Relaxed structures from a DFT study of Ta at the Σ5 (001) twist grain boundary in bcc Mo

They can include metastable forms and reference structures, such as a clean host or a free molecule. Learned potentials proposed many of the starting structures, and made any amorphous part.

A periodic cell (Mo163Ta), relaxed in r2SCAN with the first 32 atoms held:
164
Lattice="9.9636 0 0 0 9.9636 0 -1.9842 1.9842 26.1971" pbc="T T T"
Mo 8.542 0.077 0
Mo 5.398 1.915 0
Mo 3.56 5.059 0
Mo 0.416 6.897 0
Mo 2.547 2.244 0.391
Mo 6.412 4.729 0.389
Mo 7.529 7.226 0.391
Mo 1.431 9.711 0.389
Mo 3.637 0.346 1.726
Mo 0.344 1.646 1.73
Mo 8.619 5.328 1.726
Mo 5.326 6.629 1.73
Mo 7.367 2.426 1.924
Mo 4.48 3.487 1.946
Mo 1.596 4.55 1.923
Mo 2.384 7.408 1.924
Mo 9.462 8.469 1.946
Mo 6.578 9.532 1.923
Mo 4.986 2.981 24.251
Mo 1.066 5.079 24.274
Mo 3.925 5.868 24.273
Mo 0.004 7.963 24.251
Mo 6.049 10.062 24.274
Mo -1.057 10.85 24.273
Mo 1.845 2.138 24.471
Mo -1.837 3.827 24.467
Mo 6.827 7.12 24.471
Mo 3.145 8.81 24.467
Mo 6.228 4.914 25.808
Mo -1.239 6.03 25.807
Mo 1.246 9.896 25.808
Mo 3.743 11.012 25.807
Mo 8.489 0.494 3.418
Mo 5.458 1.496 3.412
Mo 2.485 2.451 3.4
Mo 9.464 3.485 3.409
Mo 6.481 4.52 3.395
Mo 3.507 5.475 3.416
Mo 0.476 6.478 3.412
Mo 7.467 7.433 3.398
Mo 4.482 8.467 3.408
Mo 1.498 9.503 3.395
Mo 3.489 0.486 4.944
Mo 0.496 1.503 4.943
Mo 8.471 5.466 4.943
Mo 5.478 6.483 4.939
Mo 7.47 2.487 4.984
Mo 4.486 3.483 4.998
Mo 1.5 4.48 4.99
Mo 2.488 7.469 4.981
Mo 9.468 8.466 4.998
Mo 6.482 9.462 4.99
Mo 5.48 1.491 6.549
Mo 2.493 2.486 6.549
Mo -0.493 3.482 6.543
Mo 6.476 4.483 6.537
Mo 0.497 6.473 6.549
Mo 7.474 7.47 6.544
Mo 4.489 8.465 6.541
Mo 1.494 9.466 6.537
Mo 3.492 5.471 6.552
Mo 8.473 10.455 6.555
Mo 0.501 1.49 8.098
Mo 7.479 2.484 8.109
Mo 1.496 4.486 8.147
Mo 8.467 5.474 8.099
Mo 5.479 6.472 8.082
Mo 2.497 7.468 8.097
Mo -0.493 8.454 8.149
Mo 6.478 9.468 8.145
Mo 3.486 10.456 8.101
Mo 4.49 3.47 8.151
Mo 5.489 1.49 9.685
Mo 2.505 2.518 9.701
Mo -0.47 3.477 9.683
Mo 6.463 4.481 9.672
Mo 3.481 5.427 9.692
Mo 0.5 6.472 9.68
Mo 7.485 7.505 9.686
Mo 4.506 8.46 9.68
Mo 1.479 9.466 9.67
Mo 8.468 10.418 9.702
Mo 5.488 6.448 11.114
Mo 2.561 7.506 11.132
Mo 0.506 1.482 11.157
Mo 7.588 2.563 11.176
Mo 8.374 5.399 11.172
Mo 3.394 10.394 11.174
Mo 4.655 3.324 11.372
Mo 1.334 4.625 11.37
Mo -0.341 8.315 11.364
Mo 6.35 9.609 11.358
Mo 2.441 2.741 12.707
Mo 3.547 5.233 12.708
Mo 7.435 7.72 12.691
Mo 8.545 10.216 12.715
Mo -0.392 3.052 13.116
Ta 4.569 8.05 13.099
Mo 1.481 9.845 13.052
Mo 6.339 4.978 13.164
Mo 6.744 2.063 13.474
Mo -0.75 5.926 13.483
Mo 1.759 7.033 13.481
Mo 4.236 10.92 13.497
Mo 4.845 3.133 14.836
Mo 1.133 4.83 14.829
Mo -0.15 8.126 14.828
Mo 6.122 9.841 14.839
Mo 1.925 1.897 15.025
Mo 7.967 3.99 15.031
Mo 6.914 6.881 15.022
Mo -0.921 11.069 15.018
Mo 4.022 6.044 15.062
Mo 2.966 8.973 15.08
Mo 6.939 1.99 16.494
Mo -0.004 3.013 16.511
Mo 2.99 3.984 16.509
Mo 5.985 4.963 16.524
Mo -0.965 5.987 16.497
Mo 1.947 6.966 16.507
Mo 4.977 7.99 16.515
Mo 7.971 8.972 16.507
Mo 1 9.947 16.523
Mo 4.023 10.968 16.511
Mo 4.973 2.991 18.047
Mo -0.013 7.973 18.045
Mo 1.992 1.987 18.098
Mo 7.972 3.985 18.097
Mo 1.005 4.98 18.05
Mo 3.987 5.981 18.099
Mo 6.974 6.971 18.097
Mo 2.989 8.964 18.115
Mo 5.986 9.962 18.052
Mo -0.997 10.963 18.087
Mo 6.974 1.993 19.641
Mo 2.991 3.981 19.646
Mo -0.997 5.977 19.648
Mo 1.989 6.975 19.644
Mo 7.973 8.964 19.646
Mo 0 2.99 19.653
Mo 5.983 4.977 19.66
Mo 4.983 7.971 19.655
Mo 1.001 9.96 19.66
Mo 3.988 10.958 19.653
Mo 4.985 2.987 21.198
Mo 0.998 4.983 21.206
Mo 3.986 5.971 21.215
Mo 0.002 7.968 21.198
Mo 5.981 9.966 21.206
Mo -0.995 10.953 21.212
Mo 1.985 1.991 21.253
Mo 7.984 3.979 21.254
Mo 6.968 6.972 21.253
Mo 3.002 8.961 21.259
Mo 6.976 2.008 22.78
Mo 0.003 2.984 22.789
Mo 2.995 3.959 22.785
Mo 6.02 4.981 22.802
Mo -1.03 5.968 22.797
Mo 1.993 6.99 22.781
Mo 4.986 7.966 22.791
Mo 7.978 8.941 22.785
Mo 1.038 9.964 22.802
Mo 3.951 10.95 22.799

A periodic cell (Mo163Ta), relaxed in r2SCAN with the first 32 atoms held:
164
Lattice="9.9636 0 0 0 9.9636 0 -1.9842 1.9842 26.1971" pbc="T T T"
Mo 8.542 0.077 0
Mo 5.398 1.915 0
Mo 3.56 5.059 0
Mo 0.416 6.897 0
Mo 2.547 2.244 0.391
Mo 6.412 4.729 0.389
Mo 7.529 7.226 0.391
Mo 1.431 9.711 0.389
Mo 3.637 0.346 1.726
Mo 0.344 1.646 1.73
Mo 8.619 5.328 1.726
Mo 5.326 6.629 1.73
Mo 7.367 2.426 1.924
Mo 4.48 3.487 1.946
Mo 1.596 4.55 1.923
Mo 2.384 7.408 1.924
Mo 9.462 8.469 1.946
Mo 6.578 9.532 1.923
Mo 4.986 2.981 24.251
Mo 1.066 5.079 24.274
Mo 3.925 5.868 24.273
Mo 0.004 7.963 24.251
Mo 6.049 10.062 24.274
Mo -1.057 10.85 24.273
Mo 1.845 2.138 24.471
Mo -1.837 3.827 24.467
Mo 6.827 7.12 24.471
Mo 3.145 8.81 24.467
Mo 6.228 4.914 25.808
Mo -1.239 6.03 25.807
Mo 1.246 9.896 25.808
Mo 3.743 11.012 25.807
Mo 8.487 0.496 3.416
Mo 5.456 1.499 3.412
Mo 2.483 2.454 3.398
Mo 9.462 3.487 3.408
Mo 6.478 4.523 3.395
Mo 3.504 5.478 3.418
Mo 0.473 6.48 3.412
Mo 7.464 7.435 3.4
Mo 4.481 8.469 3.408
Mo 1.496 9.504 3.394
Mo 3.486 0.491 4.941
Mo 0.492 1.508 4.939
Mo 8.467 5.472 4.944
Mo 5.474 6.488 4.943
Mo 7.466 2.493 4.983
Mo 4.482 3.489 4.998
Mo 1.496 4.486 4.99
Mo 2.485 7.474 4.983
Mo 9.463 8.469 4.997
Mo 6.478 9.466 4.99
Mo 5.474 1.497 6.548
Mo 2.487 2.494 6.544
Mo 9.463 3.488 6.542
Mo 6.469 4.49 6.538
Mo 0.491 6.479 6.55
Mo 7.469 7.474 6.547
Mo 4.482 8.47 6.541
Mo 1.488 9.47 6.536
Mo 3.486 5.48 6.556
Mo 8.468 10.459 6.551
Mo 0.494 1.498 8.082
Mo 7.472 2.494 8.106
Mo 4.483 3.48 8.149
Mo 1.489 4.497 8.149
Mo 8.459 5.485 8.103
Mo 5.473 6.479 8.098
Mo 2.489 7.476 8.107
Mo -0.499 8.462 8.147
Mo 6.471 9.476 8.147
Mo 3.478 10.465 8.091
Mo 5.479 1.497 9.681
Mo 2.497 2.54 9.687
Mo -0.484 3.486 9.677
Mo 6.45 4.49 9.678
Mo 3.473 5.448 9.705
Mo 0.49 6.479 9.685
Mo 7.474 7.511 9.699
Mo 4.5 8.465 9.675
Mo 1.473 9.472 9.674
Mo 8.457 10.425 9.689
Mo 0.492 1.519 11.114
Mo 3.417 10.424 11.134
Mo 7.568 2.566 11.17
Mo 8.354 5.402 11.179
Mo 5.474 6.485 11.158
Mo 2.585 7.536 11.172
Mo 4.646 3.342 11.367
Mo 1.327 4.642 11.374
Mo -0.37 8.321 11.354
Mo 6.321 9.614 11.367
Mo 2.434 2.732 12.706
Mo 3.541 5.225 12.71
Mo 7.4 7.712 12.713
Mo 8.511 10.209 12.693
Mo 4.499 8.088 13.047
Mo 6.375 4.913 13.12
Ta 1.413 9.88 13.102
Mo -0.356 2.989 13.159
Mo 6.736 2.041 13.479
Mo -0.758 5.903 13.477
Mo 1.751 7.009 13.495
Mo 4.227 10.897 13.484
Mo 4.854 3.132 14.833
Mo 1.141 4.829 14.832
Mo -0.135 8.085 14.843
Mo 6.135 9.802 14.823
Mo 7.983 3.975 15.031
Mo 4.06 6.066 15.027
Mo 6.907 6.857 15.018
Mo -0.928 11.046 15.022
Mo 1.964 1.919 15.061
Mo 3.019 8.956 15.081
Mo 6.951 1.976 16.493
Mo 0.001 3 16.52
Mo 2.996 3.978 16.509
Mo 5.989 4.951 16.516
Mo -0.954 5.973 16.498
Mo 1.962 6.958 16.507
Mo 4.986 7.98 16.517
Mo 7.978 8.955 16.506
Mo 1.009 9.937 16.521
Mo 4.038 10.961 16.511
Mo 4.98 2.983 18.047
Mo -0.002 7.965 18.049
Mo 5.997 9.954 18.049
Mo 2 1.979 18.107
Mo 7.978 3.974 18.097
Mo 1.012 4.972 18.051
Mo 3.995 5.973 18.091
Mo 6.984 6.96 18.095
Mo 2.997 8.96 18.115
Mo -0.988 10.953 18.089
Mo 6.98 1.986 19.639
Mo 2.996 3.975 19.646
Mo -0.99 5.97 19.649
Mo 1.995 6.968 19.645
Mo 7.978 8.955 19.646
Mo 0.006 2.983 19.655
Mo 5.989 4.97 19.658
Mo 4.988 7.964 19.654
Mo 1.006 9.952 19.661
Mo 3.994 10.952 19.653
Mo 4.989 2.982 21.198
Mo 1.002 4.979 21.206
Mo 3.992 5.966 21.214
Mo 0.006 7.963 21.198
Mo 5.986 9.961 21.205
Mo -0.991 10.949 21.213
Mo 1.99 1.986 21.255
Mo 7.988 3.975 21.254
Mo 6.972 6.968 21.252
Mo 3.007 8.956 21.259
Mo 6.978 2.005 22.779
Mo 0.005 2.982 22.79
Mo 2.998 3.956 22.785
Mo 6.022 4.979 22.801
Mo -1.029 5.965 22.797
Mo 1.995 6.987 22.781
Mo 4.987 7.963 22.79
Mo 7.979 8.938 22.785
Mo 1.04 9.961 22.803
Mo 3.954 10.948 22.799

A periodic cell (Mo163Ta), relaxed in r2SCAN with the first 32 atoms held:
164
Lattice="9.9636 0 0 0 9.9636 0 -1.9842 1.9842 26.1971" pbc="T T T"
Mo 8.542 0.077 0
Mo 5.398 1.915 0
Mo 3.56 5.059 0
Mo 0.416 6.897 0
Mo 2.547 2.244 0.391
Mo 6.412 4.729 0.389
Mo 7.529 7.226 0.391
Mo 1.431 9.711 0.389
Mo 3.637 0.346 1.726
Mo 0.344 1.646 1.73
Mo 8.619 5.328 1.726
Mo 5.326 6.629 1.73
Mo 7.367 2.426 1.924
Mo 4.48 3.487 1.946
Mo 1.596 4.55 1.923
Mo 2.384 7.408 1.924
Mo 9.462 8.469 1.946
Mo 6.578 9.532 1.923
Mo 4.986 2.981 24.251
Mo 1.066 5.079 24.274
Mo 3.925 5.868 24.273
Mo 0.004 7.963 24.251
Mo 6.049 10.062 24.274
Mo -1.057 10.85 24.273
Mo 1.845 2.138 24.471
Mo -1.837 3.827 24.467
Mo 6.827 7.12 24.471
Mo 3.145 8.81 24.467
Mo 6.228 4.914 25.808
Mo -1.239 6.03 25.807
Mo 1.246 9.896 25.808
Mo 3.743 11.012 25.807
Mo 8.489 0.493 3.416
Mo 5.458 1.496 3.409
Mo 2.484 2.451 3.396
Mo 9.465 3.485 3.407
Mo 6.481 4.521 3.394
Mo 3.507 5.476 3.415
Mo 0.476 6.479 3.412
Mo 7.468 7.432 3.397
Mo 4.482 8.467 3.408
Mo 1.498 9.503 3.394
Mo 3.489 0.485 4.943
Mo 0.497 1.502 4.945
Mo 8.471 5.468 4.946
Mo 5.478 6.485 4.942
Mo 7.471 2.489 4.984
Mo 4.486 3.483 4.997
Mo 1.5 4.48 4.991
Mo 2.488 7.468 4.985
Mo 9.468 8.466 5
Mo 6.482 9.463 4.99
Mo 5.479 1.491 6.537
Mo 2.492 2.487 6.539
Mo -0.492 3.483 6.543
Mo 6.477 4.483 6.533
Mo 3.494 5.473 6.549
Mo 7.474 7.468 6.547
Mo 4.488 8.464 6.542
Mo 1.493 9.466 6.538
Mo 0.499 6.473 6.552
Mo 8.473 10.454 6.553
Mo 0.503 1.492 8.098
Mo 7.487 2.489 8.104
Mo 1.495 4.488 8.147
Mo 8.466 5.477 8.106
Mo 5.482 6.476 8.091
Mo 2.499 7.463 8.112
Mo 6.478 9.47 8.147
Mo 3.481 10.453 8.098
Mo 4.487 3.474 8.154
Mo -0.492 8.454 8.155
Mo 5.499 1.468 9.642
Mo 2.494 2.509 9.682
Mo -0.464 3.48 9.681
Mo 6.475 4.486 9.662
Mo 3.486 5.441 9.692
Mo 0.501 6.469 9.691
Mo 7.481 7.511 9.699
Mo 4.508 8.461 9.681
Mo 1.477 9.456 9.677
Mo 8.473 10.417 9.703
Mo 5.474 6.468 11.147
Mo 0.5 1.488 11.155
Mo 7.598 2.561 11.178
Mo 8.37 5.41 11.175
Mo 2.599 7.538 11.171
Mo 3.379 10.393 11.182
Ta 4.675 3.287 11.402
Mo 1.363 4.625 11.357
Mo -0.34 8.311 11.367
Mo 6.305 9.643 11.381
Mo 2.4 2.732 12.736
Mo 3.526 5.246 12.738
Mo 7.402 7.738 12.695
Mo 8.533 10.211 12.707
Mo -0.419 3.082 13.093
Mo 4.575 8.033 13.108
Mo 1.421 9.87 13.094
Mo 6.342 4.971 13.171
Mo 6.751 2.052 13.493
Mo -0.761 5.925 13.475
Mo 1.741 7.043 13.482
Mo 4.216 10.894 13.5
Mo 4.848 3.124 14.836
Mo 1.131 4.847 14.838
Mo -0.153 8.116 14.835
Mo 6.127 9.818 14.832
Mo 1.92 1.888 15.034
Mo 7.965 3.988 15.042
Mo 4.043 6.085 15.037
Mo 6.914 6.876 15.021
Mo 2.991 8.967 15.049
Mo -0.931 11.062 15.021
Mo 6.939 1.99 16.505
Mo -0.008 3.012 16.514
Mo 2.988 3.986 16.502
Mo 5.98 4.962 16.524
Mo -0.962 5.982 16.502
Mo 1.954 6.971 16.5
Mo 4.98 7.994 16.517
Mo 7.97 8.97 16.509
Mo 0.998 9.941 16.517
Mo 4.021 10.964 16.509
Mo 4.97 2.991 18.047
Mo -0.01 7.972 18.047
Mo 1.992 1.988 18.096
Mo 7.97 3.983 18.102
Mo 1.005 4.979 18.052
Mo 3.986 5.98 18.09
Mo 6.975 6.968 18.097
Mo 2.989 8.966 18.105
Mo 5.988 9.962 18.05
Mo -0.996 10.962 18.088
Mo 6.972 1.993 19.643
Mo 2.99 3.98 19.645
Mo 1.991 6.974 19.642
Mo 7.972 8.963 19.648
Mo 0.001 2.989 19.653
Mo 5.982 4.976 19.66
Mo -0.996 5.976 19.65
Mo 4.983 7.971 19.654
Mo 1.001 9.959 19.658
Mo 3.987 10.958 19.652
Mo 4.984 2.986 21.198
Mo 0.998 4.983 21.205
Mo 3.986 5.971 21.212
Mo 0.002 7.968 21.198
Mo 5.98 9.965 21.205
Mo -0.995 10.953 21.212
Mo 1.985 1.99 21.252
Mo 7.984 3.978 21.255
Mo 6.968 6.972 21.252
Mo 3.002 8.961 21.255
Mo 6.975 2.008 22.781
Mo 0.004 2.984 22.79
Mo 2.996 3.958 22.785
Mo 6.02 4.981 22.802
Mo -1.031 5.968 22.798
Mo 1.993 6.989 22.781
Mo 4.985 7.965 22.791
Mo 7.977 8.941 22.786
Mo 1.038 9.963 22.801
Mo 3.951 10.949 22.798

A periodic cell (Mo163Ta), relaxed in r2SCAN with the first 32 atoms held:
164
Lattice="9.9636 0 0 0 9.9636 0 -1.9842 1.9842 26.1971" pbc="T T T"
Mo 8.542 0.077 0
Mo 5.398 1.915 0
Mo 3.56 5.059 0
Mo 0.416 6.897 0
Mo 2.547 2.244 0.391
Mo 6.412 4.729 0.389
Mo 7.529 7.226 0.391
Mo 1.431 9.711 0.389
Mo 3.637 0.346 1.726
Mo 0.344 1.646 1.73
Mo 8.619 5.328 1.726
Mo 5.326 6.629 1.73
Mo 7.367 2.426 1.924
Mo 4.48 3.487 1.946
Mo 1.596 4.55 1.923
Mo 2.384 7.408 1.924
Mo 9.462 8.469 1.946
Mo 6.578 9.532 1.923
Mo 4.986 2.981 24.251
Mo 1.066 5.079 24.274
Mo 3.925 5.868 24.273
Mo 0.004 7.963 24.251
Mo 6.049 10.062 24.274
Mo -1.057 10.85 24.273
Mo 1.845 2.138 24.471
Mo -1.837 3.827 24.467
Mo 6.827 7.12 24.471
Mo 3.145 8.81 24.467
Mo 6.228 4.914 25.808
Mo -1.239 6.03 25.807
Mo 1.246 9.896 25.808
Mo 3.743 11.012 25.807
Mo 8.487 0.496 3.415
Mo 5.455 1.498 3.409
Mo 2.482 2.455 3.398
Mo 9.463 3.487 3.406
Mo 6.479 4.523 3.395
Mo 3.504 5.479 3.416
Mo 0.473 6.48 3.411
Mo 7.465 7.436 3.397
Mo 4.48 8.469 3.407
Mo 1.496 9.505 3.395
Mo 3.485 0.489 4.944
Mo 0.491 1.507 4.944
Mo 8.468 5.473 4.945
Mo 5.475 6.488 4.943
Mo 7.467 2.493 4.983
Mo 4.482 3.487 4.998
Mo 1.496 4.484 4.992
Mo 2.485 7.473 4.985
Mo 9.464 8.47 4.999
Mo 6.478 9.466 4.99
Mo 8.469 0.496 6.547
Mo 5.474 1.497 6.537
Mo 2.488 2.494 6.545
Mo 9.466 3.488 6.543
Mo 6.471 4.49 6.538
Mo 7.467 7.475 6.541
Mo 4.482 8.471 6.538
Mo 1.487 9.471 6.538
Mo 3.486 5.479 6.555
Mo 0.491 6.479 6.552
Mo 0.489 1.497 8.098
Mo 7.477 2.498 8.104
Mo 4.483 3.478 8.149
Mo 8.459 5.487 8.105
Mo 5.474 6.476 8.091
Mo 2.491 7.474 8.112
Mo -0.498 8.461 8.148
Mo 3.471 10.462 8.097
Mo 1.489 4.495 8.153
Mo 6.474 9.475 8.153
Mo 5.463 1.519 9.643
Mo 2.488 2.532 9.699
Mo -0.479 3.493 9.683
Mo 6.454 4.489 9.675
Mo 3.48 5.437 9.704
Mo 0.496 6.481 9.691
Mo 7.475 7.508 9.688
Mo 4.486 8.463 9.667
Mo 1.462 9.469 9.676
Mo 8.468 10.439 9.685
Mo 5.488 6.482 11.145
Mo 0.499 1.497 11.155
Mo 7.583 2.554 11.181
Mo 8.362 5.409 11.174
Mo 2.591 7.537 11.172
Mo 3.362 10.385 11.182
Mo 4.657 3.306 11.378
Mo 1.337 4.638 11.371
Mo -0.365 8.324 11.355
Ta 6.288 9.662 11.405
Mo 2.431 2.736 12.704
Mo 3.561 5.21 12.698
Mo 7.437 7.7 12.736
Mo 8.564 10.217 12.738
Mo -0.421 3.08 13.089
Mo 6.387 4.917 13.113
Mo 1.421 9.867 13.094
Mo 4.62 7.976 13.166
Mo 6.752 2.055 13.497
Mo -0.736 5.907 13.485
Mo 1.765 7.024 13.473
Mo 4.218 10.896 13.497
Mo 4.84 3.127 14.836
Mo 1.157 4.827 14.831
Mo -0.128 8.099 14.842
Mo 6.121 9.82 14.832
Mo 1.934 1.883 15.019
Mo 7.976 3.981 15.048
Mo 4.052 6.068 15.023
Mo 6.924 6.859 15.036
Mo 3.003 8.959 15.042
Mo -0.917 11.056 15.035
Mo 6.946 1.981 16.505
Mo 0.006 3.004 16.511
Mo 2.997 3.974 16.509
Mo 5.988 4.952 16.522
Mo -0.95 5.974 16.503
Mo 1.965 6.963 16.498
Mo 4.987 7.983 16.519
Mo 7.979 8.959 16.503
Mo 1.012 9.934 16.518
Mo 4.028 10.955 16.509
Mo 4.978 2.983 18.047
Mo -0.002 7.966 18.048
Mo 5.997 9.954 18.05
Mo 2.001 1.98 18.095
Mo 7.979 3.975 18.104
Mo 1.013 4.972 18.05
Mo 3.994 5.973 18.089
Mo 6.983 6.962 18.098
Mo 2.998 8.958 18.102
Mo -0.987 10.954 18.088
Mo 6.978 1.987 19.643
Mo 2.996 3.974 19.648
Mo 1.997 6.969 19.642
Mo 7.979 8.957 19.645
Mo 0.006 2.983 19.652
Mo 5.988 4.971 19.66
Mo -0.989 5.971 19.651
Mo 4.989 7.965 19.654
Mo 1.007 9.952 19.658
Mo 3.993 10.952 19.652
Mo 4.988 2.983 21.198
Mo 1.003 4.98 21.205
Mo 3.991 5.967 21.212
Mo 0.007 7.964 21.198
Mo 5.985 9.961 21.205
Mo -0.99 10.949 21.212
Mo 1.99 1.987 21.252
Mo 7.989 3.975 21.255
Mo 6.972 6.968 21.253
Mo 3.006 8.957 21.255
Mo 6.977 2.006 22.78
Mo 0.005 2.982 22.789
Mo 2.997 3.956 22.786
Mo 6.022 4.979 22.802
Mo -1.028 5.966 22.798
Mo 1.995 6.987 22.78
Mo 4.987 7.963 22.79
Mo 7.98 8.938 22.785
Mo 1.04 9.961 22.802
Mo 3.953 10.947 22.798

A periodic cell (Mo163Ta), relaxed in r2SCAN with the first 32 atoms held:
164
Lattice="9.9636 0 0 0 9.9636 0 -1.9842 1.9842 26.1971" pbc="T T T"
Mo 8.542 0.077 0
Mo 5.398 1.915 0
Mo 3.56 5.059 0
Mo 0.416 6.897 0
Mo 2.547 2.244 0.391
Mo 6.412 4.729 0.389
Mo 7.529 7.226 0.391
Mo 1.431 9.711 0.389
Mo 3.637 0.346 1.726
Mo 0.344 1.646 1.73
Mo 8.619 5.328 1.726
Mo 5.326 6.629 1.73
Mo 7.367 2.426 1.924
Mo 4.48 3.487 1.946
Mo 1.596 4.55 1.923
Mo 2.384 7.408 1.924
Mo 9.462 8.469 1.946
Mo 6.578 9.532 1.923
Mo 4.986 2.981 24.251
Mo 1.066 5.079 24.274
Mo 3.925 5.868 24.273
Mo 0.004 7.963 24.251
Mo 6.049 10.062 24.274
Mo -1.057 10.85 24.273
Mo 1.845 2.138 24.471
Mo -1.837 3.827 24.467
Mo 6.827 7.12 24.471
Mo 3.145 8.81 24.467
Mo 6.228 4.914 25.808
Mo -1.239 6.03 25.807
Mo 1.246 9.896 25.808
Mo 3.743 11.012 25.807
Mo 8.487 0.495 3.416
Mo 5.456 1.497 3.413
Mo 2.483 2.453 3.401
Mo 9.463 3.486 3.41
Mo 6.479 4.52 3.398
Mo 3.505 5.476 3.418
Mo 0.475 6.48 3.414
Mo 7.466 7.434 3.4
Mo 4.482 8.468 3.411
Mo 1.498 9.504 3.396
Mo 3.487 0.489 4.947
Mo 0.494 1.503 4.942
Mo 8.469 5.469 4.947
Mo 5.475 6.488 4.944
Mo 7.47 2.49 4.982
Mo 4.486 3.486 5
Mo 1.498 4.481 4.992
Mo 2.483 7.471 4.985
Mo 9.464 8.468 4.996
Mo 6.48 9.466 4.988
Mo -0.496 3.491 6.546
Mo 6.473 4.483 6.542
Mo 7.471 7.467 6.545
Mo 4.487 8.467 6.548
Mo 1.496 9.468 6.539
Mo 5.471 1.495 6.551
Mo 2.488 2.49 6.55
Mo 3.488 5.475 6.558
Mo 0.495 6.477 6.554
Mo 8.471 10.459 6.555
Mo 0.509 1.502 8.093
Mo 7.468 2.501 8.104
Mo 8.464 5.478 8.105
Mo 5.476 6.47 8.101
Mo 2.497 7.473 8.113
Mo -0.488 8.443 8.138
Mo 6.459 9.463 8.135
Mo 3.482 10.462 8.107
Mo 4.48 3.476 8.152
Mo 1.492 4.496 8.152
Mo 5.48 1.495 9.697
Mo 2.495 2.528 9.698
Mo -0.479 3.482 9.694
Mo 6.453 4.491 9.681
Mo 3.484 5.444 9.701
Mo 0.5 6.476 9.696
Mo 7.47 7.499 9.692
Mo 4.503 8.462 9.689
Mo 1.479 9.473 9.683
Ta 8.467 10.422 9.713
Mo 0.516 1.517 11.191
Mo 7.555 2.58 11.199
Mo 8.375 5.426 11.175
Mo 5.483 6.473 11.171
Mo 2.594 7.534 11.176
Mo 3.391 10.4 11.18
Mo 4.615 3.342 11.365
Mo 1.361 4.637 11.375
Mo -0.358 8.323 11.379
Mo 6.337 9.598 11.384
Mo 2.428 2.723 12.715
Mo 3.559 5.248 12.717
Mo 7.415 7.699 12.723
Mo 8.54 10.239 12.722
Mo -0.479 3.134 13.061
Mo 6.451 4.851 13.065
Mo 4.516 8.107 13.056
Mo 1.472 9.829 13.074
Mo 6.72 2.036 13.518
Mo -0.733 5.929 13.504
Mo 1.744 7.024 13.5
Mo 4.245 10.909 13.505
Mo 4.823 3.167 14.823
Mo 1.163 4.803 14.818
Mo -0.152 8.137 14.832
Mo 6.141 9.781 14.824
Mo 1.925 1.88 15.021
Mo 4.06 6.084 15.023
Mo 6.907 6.859 15.021
Mo -0.923 11.06 15.027
Mo 7.974 3.984 15.06
Mo 2.996 8.965 15.059
Mo 6.937 1.981 16.497
Mo 0.002 3.006 16.516
Mo 2.993 3.982 16.516
Mo 5.983 4.959 16.522
Mo -0.952 5.982 16.498
Mo 1.957 6.964 16.494
Mo 4.984 7.987 16.517
Mo 7.976 8.962 16.516
Mo 1.003 9.941 16.522
Mo 4.029 10.965 16.497
Mo 4.975 2.988 18.041
Mo 1.01 4.976 18.045
Mo -0.006 7.969 18.043
Mo 5.991 9.958 18.046
Mo 1.996 1.982 18.095
Mo 7.975 3.98 18.105
Mo 3.99 5.978 18.088
Mo 6.978 6.964 18.095
Mo 2.993 8.962 18.105
Mo -0.992 10.959 18.088
Mo 6.975 1.991 19.641
Mo 2.994 3.978 19.648
Mo -0.992 5.973 19.649
Mo 1.993 6.973 19.641
Mo 7.976 8.96 19.648
Mo 3.99 10.955 19.649
Mo 0.004 2.987 19.653
Mo 5.985 4.974 19.659
Mo 4.986 7.969 19.654
Mo 1.004 9.956 19.659
Mo 4.986 2.984 21.196
Mo 1 4.981 21.203
Mo 3.989 5.969 21.212
Mo 0.005 7.966 21.196
Mo 5.982 9.964 21.203
Mo -0.993 10.951 21.211
Mo 1.988 1.989 21.252
Mo 7.986 3.977 21.256
Mo 6.97 6.971 21.252
Mo 3.004 8.958 21.255
Mo 6.976 2.007 22.78
Mo 0.004 2.983 22.789
Mo 2.996 3.958 22.785
Mo 6.02 4.98 22.801
Mo -1.029 5.967 22.798
Mo 1.994 6.989 22.78
Mo 4.986 7.965 22.79
Mo 7.978 8.94 22.785
Mo 1.039 9.962 22.801
Mo 3.953 10.949 22.798
